Relaxed structures: R-3m HgIn(01-12) on Pnma Pt3Ge2(101)

6 cells of HgIn(01-12) on 1 of Pt3Ge2(101), with [2-1-10] along [010]; the film is strained by +3.1% and −2.6% in the plane and +0.0% along its normal. The learned potential PET-MAD placed the film on the substrate, for up to three pairs of terminations. DFT then relaxed up to 6 Å on each side of the interface, with the rest of the substrate held and the rest of the film rigid, and the same atoms of each slab alone.

The interface (32 Ge, 30 Hg, 30 In and 48 Pt atoms), relaxed in r2SCAN+rVV10:
140
Lattice="7.5684 0 0 0 14.0786 0 0 0 38.4" pbc="T T F"
Ge 0.168 3.671 6.832
Ge 3.618 3.673 6.83
Ge 5.673 6.946 6.903
Pt 1.893 10.262 7.521
Pt 0.4 6.091 7.568
Pt 3.382 6.093 7.572
Pt 4.279 8.827 7.834
Pt 7.072 8.831 7.83
Pt 5.676 4.605 7.91
Ge 1.89 7.96 8.214
Ge 3.954 11.27 8.289
Ge 7.403 11.272 8.289
Ge 5.678 0.618 8.504
Pt 1.894 3.962 8.663
Pt 0.406 13.825 8.879
Pt 3.38 13.824 8.881
Pt 4.229 2.517 9.126
Pt 7.126 2.519 9.124
Pt 5.677 12.498 9.613
Ge 1.893 1.608 9.65
Ge 3.949 5.052 9.84
Ge 7.409 5.055 9.837
Ge 5.677 8.542 9.897
Pt 1.893 11.768 9.932
Pt 3.311 7.646 10.405
Pt 0.47 7.651 10.404
Pt 4.214 10.44 10.77
Pt 7.139 10.446 10.772
Pt 5.675 6.374 11.204
Ge 1.892 9.573 11.25
Ge 5.675 2.318 11.317
Ge 3.641 12.948 11.344
Ge 0.15 12.952 11.345
Pt 1.891 5.444 11.367
Pt 0.44 1.439 11.794
Pt 3.342 1.435 11.796
Pt 4.233 4.199 12.258
Pt 7.12 4.199 12.258
Pt 5.676 14.059 12.412
Ge 1.892 3.317 12.754
Ge 0.196 6.733 12.835
Ge 3.589 6.733 12.835
Ge 5.676 10.222 12.83
Pt 1.893 13.535 13.174
Pt 0.452 9.358 13.347
Pt 3.33 9.356 13.343
Pt 4.246 12.117 13.792
Pt 7.106 12.118 13.791
Pt 5.677 7.888 13.902
Ge 3.914 0.625 14.264
Ge 7.445 0.622 14.268
Ge 1.894 11.241 14.288
Ge 5.677 4.039 14.356
Pt 1.892 7.327 14.639
Pt 0.434 3.161 14.815
Pt 3.36 3.156 14.821
Pt 4.234 5.92 15.29
Pt 7.122 5.915 15.284
Pt 5.683 1.829 15.69
Ge 3.936 8.532 15.748
Pt 1.896 0.987 15.845
Ge 1.896 5.019 15.771
Ge 7.41 8.515 15.754
Ge 5.681 11.962 15.946
Pt 0.428 11.033 16.349
Pt 3.366 11.041 16.359
Pt 4.214 13.822 16.869
Pt 7.153 13.823 16.876
Ge 0.083 2.288 17.232
Ge 3.722 2.275 17.241
Pt 1.884 8.805 17.238
Pt 5.677 9.696 17.164
Ge 1.896 12.878 17.164
Ge 5.679 5.587 17.355
Pt 0.499 4.712 17.892
Pt 3.297 4.699 17.891
Pt 4.206 7.463 18.112
Pt 7.119 7.475 18.14
Pt 5.688 3.371 18.475
Ge 1.881 6.714 18.668
In 0.123 10.027 19.047
In 3.622 10.017 19.012
Hg 5.754 12.373 19.11
In 3.552 0.277 19.561
In 0.224 0.387 19.571
Hg 1.909 2.819 19.749
Hg 1.835 12.081 20.23
In 4.1 4.662 20.501
In 7.265 4.69 20.505
Hg 5.599 7.491 20.519
Hg 5.635 1.777 20.811
Hg 1.964 7.406 21.226
Hg 4.702 10.959 21.534
Hg 0.353 10.27 22.106
In 2.08 3.446 22.831
Hg 0.392 1.046 22.856
Hg 3.804 0.867 22.979
Hg 3.962 5.956 23.139
In 6.16 12.861 23.113
In 5.739 3.362 23.248
Hg 0.194 5.8 23.172
In 6.139 8.335 23.166
In 3.038 9.231 23.242
In 2.142 12.553 23.173
In 3.573 2.248 25.858
In 7.357 2.248 25.858
Hg 1.681 4.595 25.858
Hg 5.465 4.595 25.858
In 3.573 6.941 25.858
In 7.357 6.941 25.858
Hg 1.681 9.288 25.858
Hg 5.465 9.288 25.858
In 3.573 11.634 25.858
In 7.357 11.634 25.858
Hg 1.681 13.981 25.858
Hg 5.465 13.981 25.858
In 1.666 1.086 28.582
In 5.451 1.086 28.582
In 1.666 5.779 28.582
In 5.451 5.779 28.582
In 1.666 10.471 28.582
In 5.451 10.471 28.582
Hg 3.56 3.4 28.697
Hg 7.344 3.4 28.697
Hg 3.56 8.093 28.697
Hg 7.344 8.093 28.697
Hg 3.56 12.786 28.697
Hg 7.344 12.786 28.697
In 3.504 0.406 31.273
In 7.288 0.406 31.273
In 3.504 5.099 31.273
In 7.288 5.099 31.273
In 3.504 9.791 31.273
In 7.288 9.791 31.273
Hg 1.612 2.749 31.645
Hg 5.396 2.749 31.645
Hg 1.612 7.442 31.645
Hg 5.396 7.442 31.645
Hg 1.612 12.135 31.645
Hg 5.396 12.135 31.645

The strained slab of R-3m HgIn(01-12) alone (30 Hg and 30 In atoms), relaxed in r2SCAN+rVV10:
60
Lattice="7.5684 0 0 0 14.0786 0 0 0 25.6" pbc="T T F"
Hg 1.557 1.889 7.006
Hg 5.344 1.884 7.011
Hg 1.558 6.579 7.004
Hg 5.336 6.583 7.005
Hg 1.556 11.271 7.002
Hg 5.343 11.272 7.007
In 3.454 4.247 7.327
In 7.233 4.252 7.324
In 3.45 8.942 7.327
In 7.236 8.938 7.328
In 3.455 13.633 7.327
In 7.242 13.631 7.328
Hg 3.701 1.228 9.986
Hg 7.492 1.225 9.985
Hg 3.704 5.919 9.983
Hg 7.488 5.919 9.983
Hg 3.708 10.611 9.985
Hg 7.486 10.613 9.984
In 1.798 3.557 10.068
In 5.584 3.552 10.069
In 1.799 8.248 10.068
In 5.584 8.245 10.07
In 1.801 12.936 10.069
In 5.582 12.943 10.068
In 3.587 2.3 12.836
In 7.371 2.3 12.836
Hg 1.695 4.647 12.836
Hg 5.479 4.647 12.836
In 3.587 6.993 12.836
In 7.371 6.993 12.836
Hg 1.695 9.34 12.836
Hg 5.479 9.34 12.836
In 3.587 11.686 12.836
In 7.371 11.686 12.836
Hg 1.695 14.033 12.836
Hg 5.479 14.033 12.836
In 1.681 1.138 15.56
In 5.465 1.138 15.56
In 1.681 5.83 15.56
In 5.465 5.83 15.56
In 1.681 10.523 15.56
In 5.465 10.523 15.56
Hg 3.574 3.452 15.675
Hg 7.358 3.452 15.675
Hg 3.574 8.145 15.675
Hg 7.358 8.145 15.675
Hg 3.574 12.838 15.675
Hg 7.358 12.838 15.675
In 3.518 0.458 18.252
In 7.303 0.458 18.252
In 3.518 5.151 18.252
In 7.303 5.151 18.252
In 3.518 9.843 18.252
In 7.303 9.843 18.252
Hg 1.627 2.801 18.624
Hg 5.411 2.801 18.624
Hg 1.627 7.494 18.624
Hg 5.411 7.494 18.624
Hg 1.627 12.187 18.624
Hg 5.411 12.187 18.624

The interface (32 Ge, 30 Hg, 30 In and 48 Pt atoms), relaxed in r2SCAN+rVV10:
140
Lattice="7.5684 0 0 0 14.0786 0 0 0 38.4" pbc="T T F"
Ge 5.68 0.623 6.768
Pt 1.894 4.023 7.164
Pt 0.437 13.936 7.27
Pt 3.352 13.938 7.271
Pt 4.289 2.599 7.399
Pt 7.069 2.6 7.4
Ge 1.893 1.73 7.846
Pt 5.679 12.536 7.922
Ge 3.949 5.032 7.951
Ge 7.408 5.033 7.951
Ge 5.678 8.527 8.13
Pt 1.894 11.786 8.167
Pt 0.408 7.628 8.528
Pt 3.377 7.625 8.527
Pt 4.25 10.383 8.839
Pt 7.104 10.388 8.835
Pt 5.677 6.303 9.216
Ge 1.892 9.513 9.22
Ge 5.675 2.38 9.493
Ge 0.073 12.847 9.464
Ge 3.717 12.844 9.463
Pt 1.893 5.558 9.576
Pt 0.469 1.458 10.044
Pt 3.309 1.454 10.04
Pt 4.22 4.262 10.435
Pt 7.132 4.265 10.436
Pt 5.674 0.09 10.617
Ge 1.892 3.361 10.918
Ge 0.151 6.79 10.967
Ge 3.639 6.788 10.964
Ge 5.677 10.236 10.965
Pt 1.892 13.488 11.268
Pt 0.457 9.342 11.454
Pt 3.324 9.337 11.456
Pt 4.237 12.129 11.921
Pt 7.115 12.135 11.925
Pt 5.676 7.915 12.053
Ge 3.98 0.624 12.421
Ge 7.373 0.624 12.421
Ge 1.892 11.213 12.427
Ge 5.676 4.039 12.502
Pt 1.892 7.376 12.845
Pt 0.455 3.193 13.019
Pt 3.328 3.191 13.03
Pt 4.224 5.939 13.409
Pt 7.127 5.942 13.413
Pt 5.675 1.887 13.873
Ge 3.915 8.539 13.876
Ge 7.436 8.542 13.873
Pt 1.887 0.964 13.97
Ge 1.889 5.088 13.962
Ge 5.677 11.918 14.019
Pt 0.434 11.043 14.471
Pt 3.353 11.036 14.463
Pt 4.215 13.795 14.911
Pt 7.122 13.799 14.928
Pt 5.679 9.733 15.322
Ge 0.212 2.27 15.428
Ge 1.883 12.896 15.387
Ge 3.575 2.244 15.45
Ge 5.67 5.706 15.497
Pt 1.891 8.885 15.548
Pt 3.339 4.861 16.046
Pt 0.43 4.862 16.055
Pt 4.21 7.582 16.345
Pt 7.144 7.577 16.339
Pt 5.666 3.35 16.436
Ge 0.101 10.094 16.876
Ge 3.68 10.098 16.869
Ge 1.889 6.744 17.02
Ge 5.654 13.427 16.978
Pt 1.883 2.779 17.366
Pt 3.284 12.543 17.506
Pt 0.472 12.524 17.559
Pt 7.087 1.248 17.73
Pt 4.224 1.262 17.823
Pt 5.672 11.115 18.03
Ge 1.855 0.461 18.331
Ge 4.007 3.83 18.297
Ge 7.339 3.827 18.299
In 5.687 7.393 18.609
In 2.072 7.604 19.649
In 2.003 11.255 19.586
In 5.751 1.996 20.071
Hg 7.322 9.374 20.086
Hg 4.314 9.588 20.133
In 6.673 12.428 20.208
In 1.923 3.399 20.316
Hg 4.01 13.556 20.261
Hg 4.193 5.654 20.474
Hg 7.356 5.729 20.468
Hg 1.078 0.507 20.841
Hg 2.017 11.582 22.919
Hg 5.733 2.191 22.985
Hg 1.939 6.814 22.953
Hg 5.839 6.948 23.015
In 3.798 9.108 23.033
Hg 5.689 11.393 23.02
In 0.19 9.223 23.071
Hg 2.075 2.201 23.151
In 0.08 4.446 23.154
In 3.95 4.556 23.171
In 7.391 13.786 23.245
In 3.891 13.888 23.151
In 2.01 1.3 25.986
In 5.794 1.3 25.986
Hg 0.117 3.647 25.986
Hg 3.902 3.647 25.986
In 2.01 5.993 25.986
In 5.794 5.993 25.986
Hg 0.117 8.34 25.986
Hg 3.902 8.34 25.986
In 2.01 10.686 25.986
In 5.794 10.686 25.986
Hg 0.117 13.033 25.986
Hg 3.902 13.033 25.986
In 0.103 2.463 28.71
In 3.887 2.463 28.71
In 0.103 7.156 28.71
In 3.887 7.156 28.71
In 0.103 11.849 28.71
In 3.887 11.849 28.71
Hg 1.997 0.149 28.825
Hg 5.781 0.149 28.825
Hg 1.997 4.841 28.825
Hg 5.781 4.841 28.825
Hg 1.997 9.534 28.825
Hg 5.781 9.534 28.825
In 1.941 3.143 31.402
In 5.725 3.143 31.402
In 1.941 7.836 31.402
In 5.725 7.836 31.402
In 1.941 12.529 31.402
In 5.725 12.529 31.402
Hg 0.049 0.799 31.774
Hg 3.833 0.799 31.774
Hg 0.049 5.492 31.774
Hg 3.833 5.492 31.774
Hg 0.049 10.185 31.774
Hg 3.833 10.185 31.774

The interface (32 Ge, 30 Hg, 30 In and 48 Pt atoms), relaxed in r2SCAN+rVV10:
140
Lattice="7.5684 0 0 0 14.0786 0 0 0 38.4" pbc="T T F"
Ge 5.681 8.495 6.744
Pt 0.443 7.722 7.231
Pt 3.348 7.723 7.231
Pt 1.897 11.914 7.187
Pt 4.287 10.455 7.379
Pt 7.074 10.457 7.38
Ge 1.894 9.595 7.824
Ge 5.673 2.371 7.903
Pt 5.679 6.357 7.937
Ge 3.929 12.877 7.964
Ge 7.433 12.878 7.967
Pt 1.895 5.582 8.15
Pt 0.442 1.477 8.589
Pt 3.344 1.476 8.587
Pt 4.261 4.214 8.848
Pt 7.094 4.219 8.838
Pt 5.677 0.117 9.008
Ge 1.892 3.36 9.283
Ge 0.091 6.673 9.443
Ge 3.699 6.671 9.442
Ge 5.676 10.269 9.474
Pt 1.894 13.502 9.67
Pt 0.467 9.361 10.027
Pt 3.311 9.359 10.022
Pt 4.234 12.163 10.435
Pt 7.12 12.166 10.438
Pt 5.673 7.98 10.602
Ge 3.93 0.631 10.899
Ge 7.428 0.63 10.899
Ge 1.892 11.267 10.902
Ge 5.678 4.03 10.963
Pt 1.893 7.324 11.256
Pt 0.457 3.163 11.48
Pt 3.327 3.158 11.485
Pt 4.231 5.934 11.881
Pt 7.122 5.941 11.886
Pt 1.892 0.956 12.427
Pt 5.676 1.891 12.387
Ge 1.892 5.052 12.392
Ge 3.98 8.506 12.403
Ge 7.373 8.506 12.403
Ge 5.676 11.889 12.505
Pt 0.44 11.038 13.02
Pt 3.338 11.038 12.975
Pt 4.231 13.811 13.404
Pt 7.116 13.811 13.398
Ge 1.895 12.935 13.849
Ge 0.177 2.234 13.919
Ge 3.612 2.248 13.913
Pt 5.673 9.748 13.882
Ge 5.669 5.674 13.962
Pt 1.897 8.836 13.977
Pt 0.446 4.815 14.438
Pt 3.344 4.818 14.465
Pt 4.253 7.587 14.888
Pt 7.129 7.557 14.871
Pt 5.678 3.365 14.998
Ge 1.918 6.684 15.363
Ge 3.586 10.161 15.393
Ge 0.105 10.045 15.472
Ge 5.674 13.667 15.528
Pt 1.897 2.781 15.725
Pt 0.438 12.737 15.936
Pt 3.339 12.75 15.97
Pt 4.236 1.443 16.511
Pt 7.125 1.441 16.517
Pt 5.665 11.273 16.48
Ge 7.401 3.939 16.807
Ge 1.895 0.53 16.881
Ge 4.008 3.937 16.87
Ge 5.735 7.3 17
Pt 1.848 10.587 17.231
Pt 0.533 6.398 17.441
Pt 3.392 6.321 17.452
Pt 4.226 9.154 17.688
Pt 7.066 9.226 18.08
Ge 7.389 11.832 18.214
Ge 1.927 8.278 18.288
Ge 3.856 11.724 18.265
Pt 5.775 5.106 18.352
In 4.281 0.758 19.1
In 0.028 0.968 19.189
In 0.645 4.967 19.803
In 3.663 5.354 20.072
Hg 2.298 2.541 20.246
In 5.115 9.916 20.201
Hg 5.789 3.069 20.295
Hg 6.442 7.3 20.299
Hg 2.093 13.038 20.316
In 0.847 10.271 20.421
Hg 5.931 12.857 20.505
Hg 2.611 7.992 20.829
Hg 0.097 4.366 22.924
Hg 0.306 13.862 22.91
Hg 3.907 13.872 22.898
Hg 4.004 4.407 23.007
In 5.876 1.973 23.06
In 5.844 6.717 23.101
Hg 4.107 9.142 23.141
In 2.163 11.447 23.116
In 2.088 2.144 23.231
In 1.957 6.618 23.238
Hg 0.147 9.129 23.164
In 5.879 11.565 23.163
Hg 2.439 1.074 25.962
Hg 6.224 1.074 25.962
In 0.547 3.42 25.962
In 4.331 3.42 25.962
Hg 2.439 5.767 25.962
Hg 6.224 5.767 25.962
In 0.547 8.113 25.962
In 4.331 8.113 25.962
Hg 2.439 10.46 25.962
Hg 6.224 10.46 25.962
In 0.547 12.806 25.962
In 4.331 12.806 25.962
In 2.425 4.583 28.686
In 6.209 4.583 28.686
In 2.425 9.276 28.686
In 6.209 9.276 28.686
In 2.425 13.969 28.686
In 6.209 13.969 28.686
Hg 0.534 2.269 28.801
Hg 4.319 2.269 28.801
Hg 0.534 6.962 28.801
Hg 4.319 6.962 28.801
Hg 0.534 11.654 28.801
Hg 4.319 11.654 28.801
In 0.478 0.57 31.377
In 4.263 0.57 31.377
In 0.478 5.263 31.377
In 4.263 5.263 31.377
In 0.478 9.956 31.377
In 4.263 9.956 31.377
Hg 2.371 2.919 31.749
Hg 6.155 2.919 31.749
Hg 2.371 7.612 31.749
Hg 6.155 7.612 31.749
Hg 2.371 12.305 31.749
Hg 6.155 12.305 31.749
